Relaxed surfaces of NiVTe2 (P-3m1)

Miller indices refer to the conventional cell with roughly a = 4.0 Å, c = 5.9 Å. A slab's termination, or an adsorbate's site, needn't be the most stable one. Unless it was free, the lattice is the bulk crystal's, which may come from another functional.

A (10-11) slab (8 Ni, 16 Te and 8 V atoms, net moment 2.4 μB), relaxed in r2SCAN with the first 14 atoms held:
32
Lattice="7.2502 0 0 2.2948 7.8285 0 0 0 26.5184" pbc="T T F"
Te 3.937 3.097 11.645
Te 5.084 7.011 11.645
V 1.531 1.677 11.835
V 2.678 5.591 11.835
Te 6.337 0.268 12.038
Te 7.484 4.182 12.038
Ni 4.047 0.939 13.259
Ni 5.195 4.853 13.259
Te 1.766 1.608 14.635
Te 2.913 5.522 14.635
V 6.609 0.188 14.825
V 7.757 4.102 14.825
Te 5.313 2.693 15.028
Te 6.46 6.608 15.028
Te 4.597 0.84 8.349
Te 5.669 4.801 8.309
Te 1.072 1.977 8.861
Te 2.147 5.713 8.94
V 3.466 3.293 9.104
V 4.487 7.256 9.083
Ni 6.707 0.254 9.662
Ni 5.991 2.697 9.825
Ni 7.029 6.422 9.825
Ni 3.06 3.166 16.337
Ni 4.318 7.385 16.325
Ni 2.67 5.555 17.148
V 5.667 2.472 17.594
V 6.951 6.573 17.593
Te 8.075 3.952 17.731
Te 7.05 0.102 17.775
Te 3.352 1.125 18.138
Te 4.797 4.974 18.336

A (10-11) slab (4 Ni, 8 Te and 4 V atoms, net moment 1.1 μB), relaxed in r2SCAN with the first 8 atoms held:
16
Lattice="4.079 0 0 -2.0395 6.9574 0 0 0 25.1428" pbc="T T F"
Te 2.039 1.242 10.27
V 2.039 6.29 10.46
Te 0 4.341 10.663
Ni 0 1.955 11.884
Te 2.039 6.535 13.259
V 0 4.625 13.449
Te 2.039 2.676 13.652
Ni 2.039 0.29 14.873
Te 0 2.705 7.094
V 2.039 0.868 7.707
Te 2.039 5.953 7.659
Ni 2.039 3.523 8.68
Ni 2.039 5.801 15.654
V 2.039 2.911 16.253
Te 0 4.801 16.688
Te 0 1.125 16.797

A (11-22) slab (14 Ni, 28 Te and 14 V atoms), relaxed in r2SCAN with the first 24 atoms held:
56
Lattice="6.8438 0 0 -0.0738 14.6404 0 0 0 25.6301" pbc="T T F"
Te 4.534 1.565 10.746
Te 5.698 5.109 10.667
Te 4.497 8.886 10.746
Te 5.661 12.429 10.667
V 3.372 6.417 11.545
V 3.335 13.737 11.545
Ni 6.761 2.803 11.576
Ni 6.725 10.123 11.576
Te 1.112 0.429 12.439
Te 2.276 3.972 12.361
Te 1.075 7.749 12.439
Te 2.239 11.292 12.361
V 6.794 5.281 13.239
V 6.757 12.601 13.239
Ni 3.34 1.667 13.269
Ni 3.303 8.987 13.269
Te 5.698 2.836 14.054
Te 4.497 6.613 14.133
Te 5.661 10.156 14.054
Te 4.46 13.933 14.133
V 3.372 4.144 14.932
V 3.335 11.465 14.932
Ni 6.761 0.53 14.963
Ni 6.725 7.85 14.963
Te 5.74 7.233 7.314
Te 5.703 14.553 7.314
Te 4.556 3.72 7.423
Te 4.519 11.04 7.423
V 3.67 1.351 8.313
Ni 6.627 4.97 8.319
V 3.633 8.671 8.313
Ni 6.59 12.291 8.319
Te 1.185 2.706 8.906
Te 2.275 6.249 8.893
Te 1.148 10.026 8.906
Te 2.238 13.569 8.893
V 0.009 0.277 9.786
Ni 3.355 3.97 9.779
V -0.028 7.597 9.786
Ni 3.318 11.29 9.779
Te 0.925 5.366 15.896
Te 0.888 12.687 15.896
V 4.567 1.407 16.038
V 4.53 8.727 16.038
Te 2.003 1.569 16.127
Te 1.967 8.889 16.127
Ni 3.127 6.435 16.314
Ni 3.09 13.756 16.314
V 6.571 2.936 16.649
Ni 5.575 6.426 16.619
V 6.534 10.256 16.649
Ni 5.538 13.746 16.619
Te 4.358 4.38 17.569
Te 4.321 11.7 17.569
Te 5.697 0.918 18.323
Te 5.66 8.238 18.323

A (10-12) slab (10 Ni, 20 Te and 10 V atoms), relaxed in r2SCAN with the first 12 atoms held:
40
Lattice="7.9672 0 0 0.1614 9.2909 0 0 0 24.586" pbc="T T F"
Te 1.968 7.91 10.429
Te 5.951 7.91 10.429
Te 3.851 1.389 11.865
Te 7.834 1.389 11.865
V 1.852 3.321 12.277
V 5.836 3.321 12.277
Ni 3.881 8.022 12.302
Ni 7.865 8.022 12.302
Te 3.863 5.26 12.721
Te 7.847 5.26 12.721
Te 1.924 8.03 14.157
Te 5.907 8.03 14.157
Te 4.04 6.615 7.247
Te 8.024 6.615 7.247
V 2.096 8.546 7.838
V 6.079 8.546 7.838
Te 3.927 1.357 7.964
Te 7.911 1.357 7.964
Ni 3.958 4.088 8.086
Ni 7.941 4.088 8.086
Te 1.969 4.043 9.589
Te 5.953 4.043 9.589
Ni 1.801 1.379 9.914
Ni 5.784 1.379 9.914
V 3.959 6.027 10.016
V 7.942 6.027 10.016
V 3.743 0.637 14.58
V 7.727 0.637 14.58
Ni 1.786 5.396 14.724
Ni 5.77 5.396 14.724
Te 1.778 2.677 14.99
Te 5.761 2.677 14.99
Ni 3.756 2.627 16.497
Ni 7.74 2.627 16.497
Te 3.789 5.348 16.674
Te 7.772 5.348 16.674
V 1.819 7.433 16.771
V 5.803 7.433 16.771
Te 3.663 0.08 17.36
Te 7.647 0.08 17.36

A (10-13) slab (8 Ni, 16 Te and 8 V atoms, net moment 1.7 μB), relaxed in r2SCAN with the first 11 atoms held:
32
Lattice="4.079 0 0 -2.0395 11.8986 0 0 0 28.4015" pbc="T T F"
Te 2.039 3.29 12.375
Ni 2.039 6.037 12.381
Te 2.039 8.713 12.524
V 0 10.5 13.328
Te 0 0.348 14.124
Ni 0 3.095 14.129
Te 0 5.771 14.272
V 2.039 7.558 15.076
Ni 2.039 0.153 15.877
Te 0 9.305 15.872
Te 2.039 2.829 16.02
Te 2.039 5.858 7.41
V 0 7.408 8.378
Te 2.039 9.407 8.816
Te 0 2.592 8.91
Ni 0 0.055 9.426
V 2.039 4.297 9.778
Ni 0 8.985 10.626
Te 0 6.145 10.695
Te 0 11.66 10.823
V 0 1.615 11.58
V 0 4.543 16.837
Te 2.039 6.336 17.595
Ni 2.039 9.063 17.649
Te 2.039 11.818 17.695
V 2.039 1.593 18.468
Ni 0 6.2 18.982
Te 0 3.707 19.62
Te 0 8.681 19.614
V 2.04 10.582 20.086
Ni 2.039 2.676 20.514
Te 2.039 0.261 21.122
